Relaxed structures from a DFT study of these cases:
- an O vacancy near the interface of amorphous SiO2 on amorphous InGaZnO4
- an O vacancy with added 2 H near the interface of amorphous SiO2 on amorphous InGaZnO4

They can include metastable forms and reference structures, such as a clean host or a free molecule. Learned potentials proposed many of the starting structures, and made any amorphous part.

A periodic cell (Ga20H2In20O149Si35Zn20, charge +2), relaxed in r2SCAN:
246
Lattice="11 0 0 0 11 0 0 0 26.3236" pbc="T T T"
Si 9.324 10.085 0.141
O 4.754 10.263 0.105
O 7.634 9.957 0.257
O 6.734 1.88 0.364
O 9.783 0.548 0.5
O 1.578 7.462 0.518
Zn 8.848 2.147 0.575
O 4.669 3.724 0.552
Zn 0.468 5.783 0.584
Ga 6.282 0.158 0.743
O 2.17 2.499 0.746
O 2.096 10.407 0.826
In 5.42 5.77 0.891
O 9.559 6.01 0.997
O 6.638 7.452 1.154
O 10.038 9.026 1.178
In 8.631 7.575 1.856
Ga 0.935 8.73 1.88
Zn 3.021 3.872 1.968
In 1.877 0.998 2.199
O 9.083 3.223 2.169
O 1.084 4.731 2.207
O 6.037 10.828 2.518
O 4.311 5.407 2.666
Zn 4.597 9.408 2.664
O 2.727 8.466 2.832
Ga 10.714 3.611 2.864
O 0.007 7.478 3.094
O 6.03 2.852 3.204
O 0.729 10.255 3.156
O 0.496 2.041 3.405
Zn 7.88 2.483 3.429
O 3.491 10.951 3.354
O 3.165 2.566 3.471
O 8.181 8.585 3.621
Zn 3.682 6.999 3.725
Ga 5.562 4.526 3.775
Zn 7.421 10.321 3.838
O 7.029 5.635 3.858
Zn 0.837 5.906 3.882
In 5.02 1.231 4.018
O 5.14 8.259 4.25
Ga 2.241 9.834 4.153
O 8.552 0.863 4.254
O 10.38 4.524 4.513
In 10.627 0.613 4.678
Zn 6.851 7.442 4.744
In 9.965 8.157 4.765
O 2.437 6.146 4.962
Ga 2.516 2.202 5.164
In 8.428 4.98 5.317
O 6.207 10.943 5.309
O 1.711 0.563 5.455
O 4.807 4.624 5.466
O 7.309 3.217 5.664
O 2.649 9.021 5.713
O 8.545 6.995 5.806
O 10.454 9.845 5.759
O 4.219 1.886 5.933
Zn 5.056 9.375 5.942
O 0.212 6.988 6.116
O 1.834 3.558 6.312
Zn 10.813 3.629 6.327
Ga 3.166 4.959 6.271
In 7.868 1.219 6.375
O 10.043 1.84 6.37
Ga 1.936 7.512 6.497
Ga 5.687 3.558 6.743
O 6.194 8.005 6.935
O 9.409 4.809 7.291
In 2.011 10.475 7.287
O 3.217 6.441 7.419
Ga 10.09 6.594 7.549
Zn 9.993 9.839 7.621
O 4.245 10.179 7.561
Ga 4.512 1.005 7.654
O 6.125 1.915 7.655
O 8.088 10.515 7.655
O 3.953 3.91 7.873
O 6.462 4.933 7.86
Ga 7.56 8.751 7.871
Zn 5.259 6.638 7.985
O 1.578 8.563 8.148
O 2.742 1.276 8.292
O 9.254 8.083 8.278
Zn 10.306 1.642 8.377
Ga 2.338 3.067 8.399
O 0.291 10.969 8.455
O 8.454 2.297 8.57
Ga 7.995 4.128 8.631
O 0.517 3.2 8.805
O 0.49 6.074 8.77
In 2.34 6.997 9.429
Ga 6.822 1.59 9.472
O 4.412 7.684 9.484
O 5.073 0.728 9.651
Zn 4.824 4.134 9.733
Ga 10.865 4.657 9.749
O 6.942 8.91 9.729
In 4.708 9.679 9.749
O 9.03 4.983 9.931
Zn 0.817 9.609 9.939
O 6.588 3.379 10.15
H 6.812 7.923 10.117
O 3.083 3.109 10.239
O 2.694 10.123 10.497
O 3.663 5.597 10.568
In 2.974 1.137 10.715
O 6.562 6.598 10.658
O 10.304 10.452 10.887
O 7.546 0.793 10.99
In 8.362 9.831 11.035
O 1.398 8.023 11.097
Ga 8.106 5.879 11.299
Ga 4.868 6.873 11.335
O 0.688 4.959 11.391
O 9.707 2.576 11.555
Zn 2.561 4.351 11.626
O 9.137 7.306 11.781
Ga 10.555 0.973 11.93
O 4.787 8.744 11.933
In 7.644 2.706 12.047
O 1.315 1.582 12.09
H 7.816 4.713 12.402
In 0.206 6.938 12.428
O 3.827 0.446 12.499
In 2.745 9.198 12.623
Zn 10.784 3.776 12.674
O 5.658 2.565 12.872
O 7.611 9.502 12.924
O 4.598 6.261 13.098
Si 4.901 1.198 13.43
O 9.921 0.053 13.484
O 2.876 4.441 13.541
O 2.115 7.143 13.521
Ga 5.749 9.175 13.538
O 10.301 5.434 13.646
Zn 8.555 7.921 13.618
O 10.474 8.42 13.799
O 5.97 0.088 13.891
Si 3.216 6.041 13.908
O 1.382 10.305 13.873
Zn 7.923 0.184 13.995
O 8.26 2.102 14.081
In 1.83 1.497 14.176
O 10.931 2.612 14.2
Si 10.837 9.914 14.246
O 6.59 7.716 14.364
In 4.859 3.853 14.473
O 4.049 9.228 14.507
O 3.974 1.913 14.587
Si 9.53 2.536 15.033
O 6.415 5.013 14.959
Si 9.768 5.435 15.172
O 8.554 6.533 15.252
Si 6.881 6.477 15.38
O 3.573 5.849 15.52
O 9.172 4.008 15.592
O 10.39 10.052 15.805
Si 4.04 9.585 16.109
O 1.684 1.769 16.159
O 10.977 5.814 16.15
O 9.712 1.556 16.296
O 5.381 10.433 16.387
O 7.887 10.797 16.429
O 2.761 10.42 16.608
Si 9.495 0.024 16.735
O 4.379 3.762 16.781
O 6.507 6.914 16.888
Si 3.535 5.182 17.018
O 4.208 8.267 17.01
Si 6.495 0.18 17.237
O 6.181 1.785 17.204
Si 2.347 0.859 17.28
O 2.035 4.905 17.511
Si 0.53 5.53 17.63
Si 4.882 2.554 17.828
Si 5.266 7.359 17.826
O 3.679 1.51 17.971
O 4.376 6.019 18.108
O 0.594 6.99 18.311
O 9.842 10.745 18.27
O 1.306 0.648 18.494
O 10.575 4.538 18.473
O 6.54 10.653 18.762
O 5.887 8.102 19.129
Si 10.856 0.638 19.189
O 5.305 3.237 19.223
O 10.095 2.061 19.278
O 2.631 8.074 19.596
Si 10.356 3.571 19.757
Si 1.182 7.369 19.754
Si 5.938 9.589 19.834
O 4.394 9.916 20.208
O 3.145 4.016 20.422
O 0.206 8.393 20.529
Si 4.734 3.886 20.594
O 1.36 6.012 20.597
O 0.063 0.012 20.651
O 0.688 3.494 20.651
O 9.146 4.122 20.704
O 5.292 5.39 20.829
Si 3.367 8.838 20.827
Si 1.793 4.551 21.101
O 6.746 9.688 21.219
Si 0.623 9.702 21.404
O 2.231 9.652 21.64
O 4.102 7.689 21.725
O 5.073 2.972 21.879
Si 5.033 6.406 22.065
Si 8.868 3.954 22.292
O 7.604 2.998 22.54
O 6.497 6.933 22.451
O 1.928 4.653 22.698
Si 6.825 10.331 22.731
O 6.135 0.796 22.791
Si 6.155 2.394 22.933
O 8.931 8 22.864
O 10.945 9.673 22.851
O 10.216 3.42 23.002
O 8.419 10.571 22.994
O 8.559 5.381 23.062
Si 7.873 6.86 23.249
O 4.37 5.535 23.29
Si 9.474 9.433 23.428
O 6.182 9.375 23.847
Si 2.931 5.035 23.891
O 5.761 2.842 24.453
Si 10.607 3.414 24.578
O 2.374 6.333 24.702
O 0.766 2.318 24.833
O 2.99 3.684 24.805
O 7.6 6.915 24.858
O 9.64 9.43 25.024
O 2.847 9.071 25.081
O 3.022 0.906 25.163
O 10.939 4.899 25.191
O 9.162 3.142 25.308
Si 2.271 2.354 25.446
In 8.733 5.24 25.622
In 6.208 8.446 25.64
Si 2.769 7.552 25.696
Si 3.159 10.45 25.915
Si 5.952 3.187 26.028
O 6.883 4.526 26.244
O 4.326 7.255 26.162

A periodic cell (Ga20H2In20O149Si35Zn20, charge +2), relaxed in r2SCAN:
246
Lattice="11 0 0 0 11 0 0 0 26.3236" pbc="T T T"
O 6.891 4.549 0.002
Si 9.342 10.101 0.1
O 7.646 9.969 0.201
O 4.741 10.288 0.157
O 6.739 1.903 0.424
O 9.785 0.566 0.465
O 1.583 7.482 0.525
Zn 8.874 2.167 0.565
O 4.66 3.755 0.6
Zn 0.475 5.806 0.554
Ga 6.306 0.164 0.746
O 2.177 2.504 0.758
In 5.42 5.804 0.925
O 2.083 10.398 0.861
O 9.569 6.064 0.965
O 6.611 7.511 1.184
O 10.046 9.065 1.168
In 8.629 7.611 1.829
Ga 0.967 8.765 1.859
Zn 3.056 3.882 1.98
O 9.141 3.308 2.11
In 1.961 1.016 2.226
O 1.147 4.772 2.174
O 6.11 10.824 2.53
O 4.359 5.426 2.715
Zn 4.699 9.39 2.677
Ga 10.781 3.645 2.82
O 2.816 8.466 2.831
O 0.062 7.522 3.076
O 6.059 2.869 3.207
O 0.777 10.231 3.226
O 0.516 2.045 3.326
Zn 7.919 2.543 3.324
O 3.572 10.957 3.361
O 3.208 2.563 3.495
O 8.207 8.579 3.614
Ga 5.615 4.54 3.808
Zn 0.912 5.961 3.848
Zn 3.759 7.015 3.767
Zn 7.544 10.354 3.812
O 7.077 5.653 3.907
In 5.108 1.227 4.048
Ga 2.341 9.812 4.134
O 8.605 0.952 4.156
O 5.214 8.271 4.306
O 10.472 4.572 4.461
In 10.683 0.65 4.635
In 10.024 8.261 4.721
Zn 6.942 7.454 4.803
O 2.488 6.165 4.985
Ga 2.612 2.195 5.208
In 8.512 4.957 5.313
O 6.353 10.951 5.325
O 1.738 0.584 5.474
O 4.844 4.581 5.49
O 7.359 3.232 5.653
O 2.738 9.075 5.732
O 10.003 10.018 5.747
O 8.699 6.974 5.797
O 4.287 1.815 5.98
Zn 5.19 9.407 5.974
O 0.307 7.21 6.076
In 7.983 1.244 6.289
O 10.132 1.915 6.278
O 1.936 3.561 6.33
Zn 10.94 3.703 6.259
Ga 3.226 4.971 6.293
Ga 2.044 7.558 6.511
Ga 5.769 3.564 6.776
O 6.334 8.062 6.973
O 9.569 4.819 7.237
In 2.182 10.538 7.297
O 3.3 6.468 7.419
Ga 10.094 6.669 7.388
O 6.263 1.909 7.639
O 4.366 10.178 7.613
Ga 4.684 0.993 7.748
Zn 10.055 9.948 7.668
O 6.555 4.981 7.819
O 4.065 3.939 7.941
Zn 5.342 6.668 7.975
Ga 7.614 8.832 8.032
O 8.005 10.7 7.985
Zn 10.528 1.756 8.248
O 9.357 8.188 8.199
O 1.74 8.645 8.204
O 0.431 0.05 8.377
O 2.926 1.278 8.42
O 8.679 2.332 8.496
Ga 2.494 3.087 8.511
Ga 7.975 4.072 8.691
O 0.502 6.176 8.661
O 0.661 3.288 8.851
Ga 7.278 1.234 9.273
In 2.351 6.988 9.423
O 4.501 7.615 9.524
Ga 10.79 4.784 9.614
O 5.478 0.522 9.719
Zn 5.005 4.159 9.827
O 8.929 5.258 9.781
O 7.205 8.478 9.848
In 4.78 9.585 9.813
Zn 0.954 9.617 9.925
O 6.751 3.207 9.973
O 3.238 3.06 10.336
Ga 7.88 6.674 10.503
O 3.5 5.594 10.562
O 2.863 10.135 10.681
O 10.386 10.389 10.736
In 2.788 1.146 10.871
O 6.306 5.867 10.874
O 8.003 0.714 10.953
H 5.563 1.321 11.143
O 1.412 8.035 11.112
In 8.512 9.621 11.116
O 0.543 5.056 11.28
Ga 4.774 6.712 11.398
O 9.677 2.777 11.453
Zn 2.403 4.322 11.545
Ga 10.281 1.015 11.65
O 9.052 7.467 11.654
O 1.044 1.634 11.909
In 7.656 2.75 11.868
O 5.594 1.903 11.964
O 4.703 8.501 12.064
In 0.136 6.918 12.36
Zn 10.798 3.858 12.678
H 7.064 4.309 12.788
In 2.637 8.987 12.762
O 3.416 0.887 12.944
O 7.504 9.425 12.946
O 4.408 5.731 13.134
O 9.772 0.037 13.253
Si 4.917 1.315 13.379
O 2.206 4.273 13.448
O 2.071 6.966 13.483
O 10.106 5.524 13.608
Zn 8.479 7.839 13.617
Ga 5.669 9.091 13.607
O 10.382 8.421 13.689
O 5.778 0.008 13.763
Zn 7.77 0.17 13.838
O 1.25 10.306 13.761
Si 2.935 5.656 13.94
In 1.629 1.563 13.978
O 8.092 2.071 13.979
In 5.749 4.334 14.068
Si 10.695 9.949 14.081
O 10.755 2.612 14.163
O 4.963 2.525 14.393
O 6.538 7.615 14.401
O 3.951 9.133 14.552
Si 9.335 2.547 14.952
Si 9.701 5.451 15.178
O 8.961 4.045 15.447
O 8.607 6.667 15.432
O 3.357 5.621 15.504
O 10.227 10.126 15.629
O 6.352 5.256 15.703
Si 6.954 6.716 15.702
O 2.145 1.906 15.861
O 10.987 5.616 16.118
Si 3.921 9.591 16.137
O 9.526 1.589 16.231
O 5.249 10.488 16.326
O 7.763 10.735 16.419
Si 9.358 0.035 16.645
O 2.615 10.425 16.561
O 4.326 3.663 16.968
Si 3.529 5.057 17.024
Si 2.376 0.953 17.12
O 6.578 7.442 17.081
O 4.092 8.341 17.125
Si 6.39 0.121 17.252
O 6.177 1.723 17.34
O 2.035 4.877 17.634
Si 0.521 5.452 17.635
Si 4.855 2.485 17.929
Si 5.176 7.442 17.922
O 3.665 1.389 18.019
O 4.433 6.011 17.983
O 1.104 0.981 18.108
O 9.797 10.759 18.157
O 0.521 6.942 18.272
O 10.524 4.491 18.475
O 6.398 10.495 18.74
Si 10.816 0.7 19.019
O 9.967 2.043 19.321
O 5.271 3.088 19.374
O 5.651 8.039 19.355
O 2.547 8.036 19.619
Si 1.087 7.333 19.726
Si 10.287 3.551 19.775
Si 5.791 9.573 19.923
O 4.261 9.934 20.325
O 3.086 4.019 20.443
O 0.262 10.992 20.384
O 0.095 8.367 20.473
O 1.246 5.986 20.593
O 0.626 3.464 20.666
Si 4.669 3.85 20.657
O 9.088 4.133 20.72
O 5.248 5.356 20.851
Si 3.268 8.782 20.874
Si 1.724 4.54 21.107
Si 0.548 9.698 21.295
O 6.648 9.749 21.272
O 2.108 9.533 21.709
O 4.014 7.638 21.764
O 4.958 3.008 22.006
Si 4.989 6.385 22.074
Si 8.809 3.959 22.304
O 6.45 6.939 22.451
O 7.532 3.014 22.557
O 1.885 4.666 22.707
O 10.75 9.846 22.668
Si 6.684 10.356 22.794
O 6.02 0.829 22.875
O 8.866 8.03 22.869
Si 6.087 2.426 22.998
O 10.166 3.421 23.001
O 8.519 5.392 23.08
O 8.261 10.588 23.124
O 4.349 5.524 23.32
Si 7.824 6.871 23.251
Si 9.39 9.48 23.407
Si 2.901 5.032 23.895
O 6.004 9.376 23.866
O 5.757 2.881 24.529
Si 10.58 3.425 24.571
O 2.352 6.333 24.718
O 0.738 2.331 24.849
O 2.965 3.684 24.815
O 7.557 6.929 24.865
O 9.704 9.45 24.988
O 2.848 9.081 25.101
O 2.989 0.902 25.186
O 10.918 4.91 25.18
O 9.129 3.165 25.297
Si 2.246 2.357 25.457
In 8.718 5.259 25.618
In 6.169 8.454 25.644
Si 2.767 7.555 25.697
Si 3.151 10.454 25.942
Si 5.954 3.213 26.096
O 4.319 7.253 26.166

A periodic cell (Ga20H2In20O149Si35Zn20), relaxed in r2SCAN:
246
Lattice="11 0 0 0 11 0 0 0 26.3236" pbc="T T T"
O 4.774 10.299 0.029
Si 9.309 10.063 0.131
O 7.622 9.975 0.222
O 6.744 1.892 0.34
O 9.79 0.536 0.409
O 4.66 3.721 0.531
O 1.561 7.484 0.499
Zn 8.861 2.133 0.568
Zn 0.475 5.788 0.59
Ga 6.276 0.175 0.732
O 2.162 2.518 0.726
O 2.129 10.452 0.801
In 5.411 5.779 0.911
O 9.574 6.008 1.008
O 6.67 7.435 1.133
O 10.003 9.025 1.192
In 8.641 7.54 1.936
Ga 0.904 8.709 1.915
Zn 2.999 3.89 1.98
O 9.067 3.236 2.136
In 1.884 1.007 2.195
O 1.077 4.74 2.198
O 6.029 10.833 2.497
O 4.289 5.406 2.662
Zn 4.593 9.407 2.691
Ga 10.701 3.615 2.848
O 2.68 8.465 2.835
O 10.949 7.464 3.095
O 0.714 10.258 3.136
O 6.018 2.878 3.178
O 3.489 10.948 3.346
O 0.46 2.029 3.355
Zn 7.869 2.49 3.417
O 3.142 2.559 3.454
Zn 3.663 7.006 3.724
O 8.161 8.582 3.675
Ga 5.564 4.55 3.78
Zn 7.399 10.322 3.843
O 7.026 5.672 3.856
Zn 0.806 5.906 3.91
In 5.013 1.251 4.005
O 8.543 0.864 4.227
O 5.122 8.254 4.231
Ga 2.222 9.853 4.157
O 10.379 4.514 4.502
In 10.613 0.622 4.675
Zn 6.835 7.448 4.827
In 9.956 8.177 4.803
O 2.424 6.15 4.954
Ga 2.512 2.214 5.165
In 8.428 4.969 5.304
O 6.178 10.954 5.292
O 1.708 0.572 5.428
O 4.798 4.643 5.466
O 7.285 3.22 5.654
O 2.657 9.03 5.71
O 10.537 9.85 5.777
O 4.213 1.902 5.925
O 8.579 6.97 5.856
Zn 5.025 9.386 5.924
O 0.214 6.981 6.117
O 1.821 3.565 6.306
Zn 10.805 3.629 6.341
Ga 3.148 4.967 6.266
In 7.846 1.224 6.36
O 10.026 1.843 6.367
Ga 1.927 7.529 6.501
Ga 5.673 3.57 6.747
O 6.192 8.004 6.878
O 9.397 4.795 7.306
In 1.982 10.485 7.278
O 3.206 6.45 7.415
Ga 10.039 6.612 7.528
Ga 4.496 1.011 7.648
Zn 9.974 9.841 7.624
O 4.244 10.182 7.564
O 8.093 10.522 7.601
O 6.108 1.923 7.658
O 3.937 3.917 7.874
O 6.452 4.941 7.875
Zn 5.233 6.652 7.935
Ga 7.513 8.775 7.905
O 1.583 8.571 8.156
O 2.725 1.279 8.276
O 9.226 8.098 8.3
Zn 10.281 1.637 8.38
Ga 2.32 3.07 8.401
O 0.277 10.973 8.474
O 8.433 2.299 8.592
Ga 7.998 4.132 8.611
O 0.497 3.2 8.801
O 0.453 6.099 8.775
In 2.324 6.987 9.429
Ga 6.787 1.614 9.479
O 4.42 7.635 9.51
O 5.043 0.753 9.664
Zn 4.798 4.131 9.726
Ga 10.864 4.665 9.737
O 6.87 8.957 9.679
In 4.764 9.657 9.709
Zn 0.821 9.604 9.936
O 9.019 4.95 9.959
O 3.065 3.099 10.242
O 6.568 3.4 10.181
H 6.77 7.45 10.323
O 2.723 10.103 10.502
O 3.642 5.575 10.618
In 3.004 1.119 10.704
O 6.574 6.575 10.788
In 8.309 9.839 10.899
O 10.293 10.411 10.913
O 7.519 0.813 11.008
O 1.404 8.021 11.119
O 0.677 4.948 11.397
Ga 8.178 5.803 11.37
Ga 4.785 6.875 11.368
O 9.71 2.552 11.579
Zn 2.536 4.314 11.643
O 9.16 7.248 11.813
Ga 10.568 0.943 11.909
In 7.646 2.703 12.028
O 4.776 8.713 11.969
O 1.321 1.575 12.1
In 0.221 6.922 12.438
O 3.816 0.454 12.542
H 7.779 4.703 12.473
In 2.736 9.214 12.6
Zn 10.809 3.739 12.675
O 7.602 9.5 12.848
O 5.667 2.559 12.891
O 4.604 6.209 13.14
O 9.949 0.06 13.511
Si 4.909 1.195 13.461
O 2.116 7.125 13.548
Ga 5.764 9.173 13.532
O 2.856 4.421 13.575
Zn 8.565 7.958 13.586
O 10.3 5.402 13.653
Zn 7.945 0.196 13.83
O 10.479 8.414 13.816
O 5.987 0.084 13.913
Si 3.203 6.019 13.934
O 1.398 10.296 13.914
O 8.266 2.102 14.085
In 1.849 1.493 14.175
O 10.947 2.614 14.235
Si 10.849 9.908 14.264
In 4.882 3.873 14.435
O 6.635 7.723 14.371
O 4.072 9.22 14.529
O 4.002 1.919 14.628
Si 9.535 2.52 15.041
O 6.422 5.025 15.013
Si 9.778 5.412 15.177
O 8.583 6.524 15.287
Si 6.916 6.489 15.396
O 3.564 5.854 15.549
O 9.177 3.991 15.618
O 10.398 10.034 15.826
O 0.008 5.782 16.142
Si 4.055 9.578 16.119
O 1.694 1.752 16.172
O 9.706 1.54 16.31
O 5.385 10.432 16.424
O 7.897 10.762 16.5
O 2.773 10.403 16.635
Si 9.499 0.006 16.747
O 4.388 3.761 16.798
O 6.537 6.948 16.902
Si 3.556 5.18 17.035
O 4.214 8.262 17.031
O 6.202 1.786 17.217
Si 6.507 0.178 17.26
Si 2.366 0.849 17.286
O 2.059 4.915 17.554
Si 0.547 5.526 17.626
Si 4.897 2.552 17.826
Si 5.285 7.364 17.833
O 3.698 1.503 17.979
O 4.41 6.015 18.119
O 0.583 6.995 18.298
O 9.878 10.731 18.282
O 1.341 0.643 18.52
O 10.589 4.537 18.473
O 6.527 10.676 18.797
O 5.893 8.109 19.145
Si 10.883 0.63 19.192
O 5.316 3.228 19.23
O 10.123 2.054 19.273
O 2.622 8.088 19.584
Si 1.175 7.377 19.737
Si 10.369 3.565 19.75
Si 5.939 9.595 19.851
O 4.393 9.914 20.232
O 3.152 4.023 20.421
O 0.201 8.396 20.521
Si 4.741 3.877 20.595
O 1.362 6.018 20.573
O 0.076 0.014 20.664
O 0.697 3.501 20.652
O 9.145 4.101 20.681
O 5.309 5.377 20.831
Si 3.362 8.829 20.826
Si 1.8 4.564 21.095
O 6.757 9.688 21.227
Si 0.62 9.695 21.411
O 2.227 9.635 21.649
O 4.089 7.666 21.707
O 5.067 2.955 21.875
Si 5.038 6.399 22.061
Si 8.862 3.949 22.273
O 6.495 6.946 22.431
O 7.601 2.986 22.515
O 1.93 4.689 22.687
Si 6.832 10.323 22.743
O 6.14 0.789 22.795
O 8.928 7.995 22.828
Si 6.155 2.388 22.933
O 10.942 9.66 22.855
O 10.21 3.426 22.986
O 8.545 5.383 22.999
O 8.427 10.566 23.006
Si 7.873 6.855 23.23
O 4.377 5.533 23.283
Si 9.47 9.411 23.434
O 6.19 9.352 23.836
Si 2.929 5.061 23.89
O 5.762 2.85 24.44
Si 10.602 3.437 24.568
O 2.381 6.371 24.679
O 0.766 2.344 24.805
O 2.983 3.708 24.788
O 7.611 6.906 24.832
O 9.629 9.367 25.024
O 3.021 0.936 25.116
O 2.846 9.095 25.062
O 10.935 4.924 25.166
O 9.161 3.158 25.299
Si 2.268 2.374 25.434
In 8.727 5.251 25.656
Si 2.765 7.583 25.696
In 6.217 8.45 25.654
Si 3.171 10.483 25.887
Si 5.949 3.197 26.021
O 6.868 4.542 26.221
O 4.319 7.275 26.166

A periodic cell (Ga20H2In20O149Si35Zn20), relaxed in r2SCAN:
246
Lattice="11 0 0 0 11 0 0 0 26.3236" pbc="T T T"
Si 9.33 10.092 0.087
O 4.748 10.309 0.115
O 7.635 9.984 0.164
O 9.776 0.569 0.393
O 6.734 1.907 0.395
O 1.576 7.487 0.517
Zn 8.864 2.162 0.603
O 4.646 3.758 0.584
Zn 0.487 5.797 0.561
Ga 6.3 0.174 0.744
O 2.173 2.508 0.745
O 2.094 10.42 0.846
In 5.422 5.811 0.954
O 9.589 6.054 0.971
O 6.656 7.489 1.167
O 10.028 9.068 1.164
In 8.666 7.583 1.893
Ga 0.96 8.75 1.894
Zn 3.039 3.888 1.997
O 9.105 3.315 2.125
In 1.967 1.02 2.23
O 1.136 4.77 2.168
O 6.114 10.818 2.517
O 4.333 5.42 2.71
Zn 4.698 9.387 2.7
Ga 10.76 3.645 2.818
O 2.763 8.466 2.839
O 0.003 7.509 3.074
O 6.039 2.875 3.173
O 0.767 10.23 3.219
O 0.48 2.03 3.282
O 3.579 10.95 3.349
Zn 7.907 2.562 3.403
O 3.184 2.551 3.491
O 8.193 8.565 3.65
Ga 5.608 4.541 3.802
Zn 3.735 7.018 3.764
Zn 7.535 10.344 3.819
O 7.067 5.664 3.897
Zn 0.887 5.961 3.867
In 5.116 1.227 4.051
O 8.605 0.933 4.151
Ga 2.332 9.836 4.152
O 5.194 8.259 4.278
O 10.468 4.57 4.459
In 10.678 0.647 4.63
Zn 6.919 7.446 4.841
In 10.012 8.258 4.765
O 2.479 6.157 4.978
Ga 2.619 2.19 5.221
In 8.501 4.954 5.314
O 6.341 10.932 5.324
O 1.75 0.564 5.452
O 4.84 4.566 5.481
O 7.367 3.198 5.608
O 2.767 9.069 5.734
O 8.704 6.958 5.834
O 10.01 10.025 5.771
O 4.295 1.812 5.985
Zn 5.16 9.401 5.964
O 0.312 7.183 6.085
In 7.994 1.205 6.306
O 10.147 1.911 6.275
O 1.938 3.555 6.337
Zn 10.943 3.698 6.253
Ga 3.224 4.967 6.288
Ga 2.048 7.557 6.513
Ga 5.773 3.546 6.763
O 6.323 8.034 6.913
O 9.553 4.787 7.25
In 2.197 10.535 7.304
O 3.299 6.458 7.416
Ga 10.098 6.648 7.412
O 6.286 1.899 7.635
O 4.384 10.176 7.637
Zn 10.049 9.951 7.697
Ga 4.702 0.994 7.768
O 6.591 4.966 7.776
O 4.088 3.937 7.947
Zn 5.341 6.653 7.96
Ga 7.607 8.792 7.987
O 8.007 10.666 8.032
Zn 10.56 1.75 8.241
O 9.361 8.177 8.216
O 1.747 8.631 8.202
O 0.453 0.041 8.386
O 2.942 1.278 8.434
O 8.704 2.295 8.511
Ga 2.514 3.094 8.527
Ga 8.029 4.061 8.623
O 0.486 6.152 8.688
O 0.681 3.269 8.882
Ga 7.29 1.244 9.31
In 2.347 6.967 9.423
O 4.507 7.6 9.524
Ga 10.796 4.748 9.653
O 5.505 0.547 9.755
Zn 5.026 4.17 9.821
O 8.931 5.205 9.808
O 7.181 8.403 9.801
In 4.803 9.584 9.818
O 6.778 3.207 9.948
Zn 0.979 9.61 9.918
O 3.267 3.058 10.354
Ga 7.869 6.629 10.474
O 3.494 5.593 10.585
O 2.879 10.119 10.712
O 10.4 10.369 10.73
In 2.785 1.139 10.86
O 6.299 5.822 10.908
O 8.062 0.736 11.032
In 8.528 9.567 10.967
O 1.403 8.026 11.116
H 5.579 1.406 11.163
O 0.564 5.053 11.309
Ga 4.776 6.718 11.374
O 9.72 2.818 11.45
Ga 10.254 1.018 11.604
Zn 2.421 4.309 11.559
O 9.048 7.431 11.633
In 7.699 2.894 11.827
O 1.034 1.609 11.91
O 5.638 1.975 11.993
O 4.705 8.486 12.079
In 0.119 6.914 12.351
Zn 10.848 3.852 12.71
In 2.635 8.973 12.74
H 7.122 4.393 12.842
O 7.471 9.426 12.791
O 3.439 0.943 12.951
O 4.404 5.748 13.165
O 9.805 0.069 13.254
Zn 7.78 0.254 13.434
Si 4.942 1.359 13.388
O 2.207 4.279 13.47
O 2.053 6.972 13.508
O 10.097 5.517 13.623
Zn 8.46 7.886 13.55
Ga 5.685 9.131 13.577
O 5.807 0.04 13.742
O 10.353 8.43 13.678
O 1.254 10.288 13.793
O 8.102 2.109 13.916
In 1.617 1.528 13.964
Si 2.926 5.667 13.952
In 5.76 4.362 14.056
Si 10.685 9.953 14.079
O 10.768 2.618 14.206
O 5.006 2.548 14.43
O 6.615 7.72 14.445
O 3.968 9.162 14.551
Si 9.318 2.536 14.934
Si 9.691 5.436 15.186
O 8.943 4.031 15.458
O 3.326 5.646 15.529
O 8.627 6.657 15.487
O 10.208 10.113 15.627
O 6.316 5.33 15.689
Si 6.984 6.761 15.719
O 2.186 1.902 15.836
O 10.992 5.574 16.12
Si 3.932 9.611 16.128
O 9.463 1.567 16.215
O 5.238 10.533 16.337
Si 9.339 0.014 16.645
O 2.619 10.425 16.587
O 7.759 10.671 16.552
O 4.34 3.689 16.978
Si 3.53 5.076 17.032
Si 2.399 0.968 17.106
O 6.599 7.455 17.118
O 4.11 8.36 17.119
Si 6.38 0.134 17.281
O 6.198 1.744 17.351
Si 0.522 5.433 17.634
O 2.043 4.877 17.665
Si 4.871 2.501 17.923
Si 5.181 7.459 17.925
O 3.683 1.405 18.015
O 4.428 6.033 17.997
O 1.131 1.041 18.1
O 9.859 10.75 18.144
O 0.5 6.929 18.265
O 10.533 4.471 18.484
O 6.311 10.546 18.787
Si 10.855 0.7 19.003
O 9.983 2.021 19.338
O 5.273 3.096 19.377
O 5.624 8.059 19.37
O 2.52 8.03 19.624
Si 1.058 7.329 19.718
Si 10.296 3.532 19.783
Si 5.746 9.588 19.95
O 3.088 4.049 20.441
O 4.216 9.924 20.378
O 0.331 10.982 20.357
O 0.062 8.366 20.458
O 1.21 5.986 20.593
O 0.634 3.458 20.679
Si 4.668 3.85 20.659
O 9.086 4.108 20.713
O 5.27 5.344 20.862
Si 3.238 8.75 20.897
Si 1.719 4.551 21.11
Si 0.531 9.689 21.287
O 6.622 9.754 21.286
O 2.071 9.47 21.748
O 3.991 7.599 21.764
O 4.937 2.99 21.998
Si 4.993 6.37 22.084
Si 8.795 3.946 22.299
O 6.444 6.949 22.449
O 7.512 3.005 22.539
O 10.703 9.878 22.634
O 1.887 4.69 22.704
O 8.859 8.03 22.84
Si 6.655 10.348 22.814
O 5.996 0.823 22.89
Si 6.068 2.422 23.001
O 10.143 3.405 23.004
O 8.508 5.392 23.034
O 8.232 10.584 23.141
Si 7.826 6.866 23.241
O 4.358 5.506 23.324
Si 9.368 9.476 23.404
Si 2.901 5.038 23.902
O 5.981 9.352 23.867
O 5.742 2.896 24.518
Si 10.568 3.427 24.577
O 2.365 6.348 24.71
O 0.732 2.336 24.832
O 2.956 3.683 24.8
O 7.575 6.924 24.849
O 9.702 9.423 24.975
O 2.847 9.087 25.093
O 2.982 0.908 25.154
O 10.917 4.917 25.159
O 9.128 3.169 25.317
Si 2.239 2.357 25.452
In 8.714 5.261 25.651
Si 2.769 7.568 25.706
In 6.181 8.454 25.665
Si 3.154 10.467 25.931
Si 5.942 3.221 26.093
O 4.32 7.262 26.177
O 6.875 4.558 26.306
